Relaxed structures: Fm-3m BaO(100) on I4/mmm Na2HgO2(001)

4 cells of BaO(100) on 5 of Na2HgO2(001), with [01-1] along [2-10]; the film is strained by −4.0% and −4.0% in the plane and +3.2% along its normal. The learned potential PET-MAD placed the film on the substrate, for up to three pairs of terminations. DFT then relaxed up to 6 Å on each side of the interface, with the rest of the substrate held and the rest of the film rigid, and the same atoms of each slab alone.

The interface (28 Ba, 15 Hg, 30 Na and 58 O atoms), relaxed in r2SCAN+rVV10:
131
Lattice="3.349 6.698 0 -6.698 3.349 0 0 0 51.2" pbc="T T F"
Na -1.667 1.675 6.887
Na -5.016 5.024 6.887
Na -1.667 5.024 6.887
Na 1.682 5.024 6.887
Na -1.667 8.373 6.887
O -6.688 3.348 7.207
O -3.339 3.348 7.207
O 0.01 3.348 7.207
O -3.339 6.697 7.207
O 0.01 6.697 7.207
Hg -6.691 3.352 9.2
Hg -3.342 3.352 9.2
Hg 0.007 3.351 9.2
Hg -3.342 6.7 9.2
Hg 0.007 6.7 9.2
O -3.351 3.348 11.182
O -0.002 3.348 11.182
O -3.351 6.697 11.182
O -0.002 6.697 11.182
O 3.346 6.697 11.182
Na -1.675 1.675 11.543
Na -5.024 5.024 11.543
Na -1.675 5.024 11.543
Na 1.675 5.024 11.543
Na -1.674 8.373 11.543
Na 0 0 13.469
Na -3.349 3.349 13.469
Na 0 3.349 13.469
Na -3.349 6.698 13.469
Na 0 6.698 13.469
O -1.675 1.675 13.839
O -5.024 5.024 13.839
O -1.675 5.024 13.839
O 1.675 5.024 13.839
O -1.674 8.373 13.839
Hg -1.675 1.675 15.834
Hg -5.024 5.024 15.834
Hg -1.675 5.024 15.834
Hg 1.675 5.024 15.834
Hg -1.674 8.373 15.834
O -1.675 1.675 17.829
O -5.024 5.024 17.829
O -1.675 5.024 17.829
O 1.675 5.024 17.829
O -1.674 8.373 17.829
Na 0 0 18.199
Na -3.349 3.349 18.199
Na 0 3.349 18.199
Na -3.349 6.698 18.199
Na 0 6.698 18.199
Na -1.66 1.673 20.134
Na -5.027 5.008 20.133
Na -1.676 5.024 20.128
Na 1.675 5.039 20.133
Na -1.692 8.375 20.133
O -3.372 3.342 20.494
O 0.006 3.328 20.495
O -3.357 6.719 20.493
O 0.02 6.705 20.495
O -0.001 0 20.573
Hg -3.211 3.211 22.463
Hg 0.133 3.493 22.464
Hg -3.492 6.555 22.462
Hg 3.343 6.698 22.544
Hg -0.149 6.836 22.463
O -2.974 3.139 24.426
O 0.202 3.733 24.426
Na -1.683 5.024 24.36
O -3.569 6.314 24.423
O -0.394 6.91 24.425
O 3.339 6.699 24.544
Na -1.087 2.037 24.983
Na -4.67 4.428 24.983
Na 1.302 5.621 24.983
Na -2.282 8.01 24.983
Ba 1.663 3.349 27.045
Ba -0.011 8.373 27.043
O -0.875 2.472 27.347
O -4.237 4.213 27.346
Ba -1.686 5.024 27.314
O 0.866 5.835 27.347
O -2.497 7.574 27.346
Ba 3.338 6.698 27.482
O -1.686 5.023 29.923
Ba -0.853 2.519 30.09
O 1.662 3.349 30.083
Ba -4.19 4.19 30.09
Ba 0.818 5.857 30.089
O 3.337 6.698 30.122
Ba -2.52 7.527 30.09
O -0.012 8.373 30.086
O -0.849 2.512 32.942
Ba 1.663 3.349 32.942
O -4.198 4.186 32.942
Ba -1.686 5.023 32.942
O 0.826 5.861 32.942
Ba 3.337 6.698 32.942
O -2.523 7.535 32.942
Ba -0.012 8.372 32.942
Ba -0.849 2.512 35.788
O 1.663 3.349 35.788
Ba -4.198 4.186 35.788
O -1.686 5.023 35.788
Ba 0.826 5.861 35.788
O 3.337 6.698 35.788
Ba -2.523 7.535 35.788
O -0.012 8.372 35.788
O -0.849 2.512 38.635
Ba 1.663 3.349 38.635
O -4.198 4.186 38.635
Ba -1.686 5.023 38.635
O 0.826 5.861 38.635
Ba 3.337 6.698 38.635
O -2.523 7.535 38.635
Ba -0.012 8.372 38.635
Ba -0.849 2.513 41.495
Ba -4.198 4.188 41.495
Ba 0.826 5.862 41.495
Ba -2.523 7.537 41.495
O 1.662 3.351 41.566
O -1.687 5.025 41.566
O 3.336 6.7 41.566
O -0.013 8.374 41.566
O -0.845 2.505 44.138
O -4.194 4.179 44.138
O 0.829 5.854 44.138
O -2.52 7.529 44.138
Ba 1.664 3.348 44.335
Ba -1.685 5.022 44.335
Ba 3.339 6.697 44.335
Ba -0.01 8.371 44.335

The strained slab of Fm-3m BaO(100) alone (28 Ba and 28 O atoms), relaxed in r2SCAN+rVV10:
56
Lattice="3.349 6.698 0 -6.698 3.349 0 0 0 30.24" pbc="T T F"
Ba 1.661 3.345 6.585
Ba -1.688 5.019 6.585
Ba 3.336 6.694 6.585
Ba -0.013 8.368 6.585
O -0.85 2.507 6.769
O -4.199 4.181 6.769
O 0.825 5.856 6.769
O -2.524 7.53 6.769
O 1.661 3.345 9.295
O -1.688 5.019 9.295
O 3.336 6.694 9.295
O -0.013 8.368 9.295
Ba -0.851 2.508 9.415
Ba -4.2 4.183 9.415
Ba 0.824 5.857 9.415
Ba -2.525 7.532 9.415
O -0.851 2.509 12.274
Ba 1.661 3.346 12.274
O -4.2 4.184 12.274
Ba -1.688 5.021 12.274
O 0.824 5.858 12.274
Ba 3.336 6.695 12.274
O -2.525 7.533 12.274
Ba -0.013 8.37 12.274
Ba -0.851 2.509 15.12
O 1.661 3.346 15.12
Ba -4.2 4.184 15.12
O -1.688 5.021 15.12
Ba 0.824 5.858 15.12
O 3.336 6.695 15.12
Ba -2.525 7.533 15.12
O -0.013 8.37 15.12
O -0.851 2.509 17.966
Ba 1.661 3.346 17.966
O -4.2 4.184 17.966
Ba -1.688 5.021 17.966
O 0.824 5.858 17.966
Ba 3.336 6.695 17.966
O -2.525 7.533 17.966
Ba -0.013 8.37 17.966
Ba -0.851 2.511 20.826
Ba -4.2 4.185 20.826
Ba 0.824 5.86 20.826
Ba -2.525 7.534 20.826
O 1.66 3.348 20.898
O -1.689 5.023 20.898
O 3.335 6.697 20.898
O -0.014 8.372 20.898
O -0.847 2.502 23.469
O -4.196 4.177 23.469
O 0.827 5.851 23.469
O -2.522 7.526 23.469
Ba 1.663 3.345 23.667
Ba -1.686 5.02 23.667
Ba 3.337 6.694 23.667
Ba -0.012 8.369 23.667
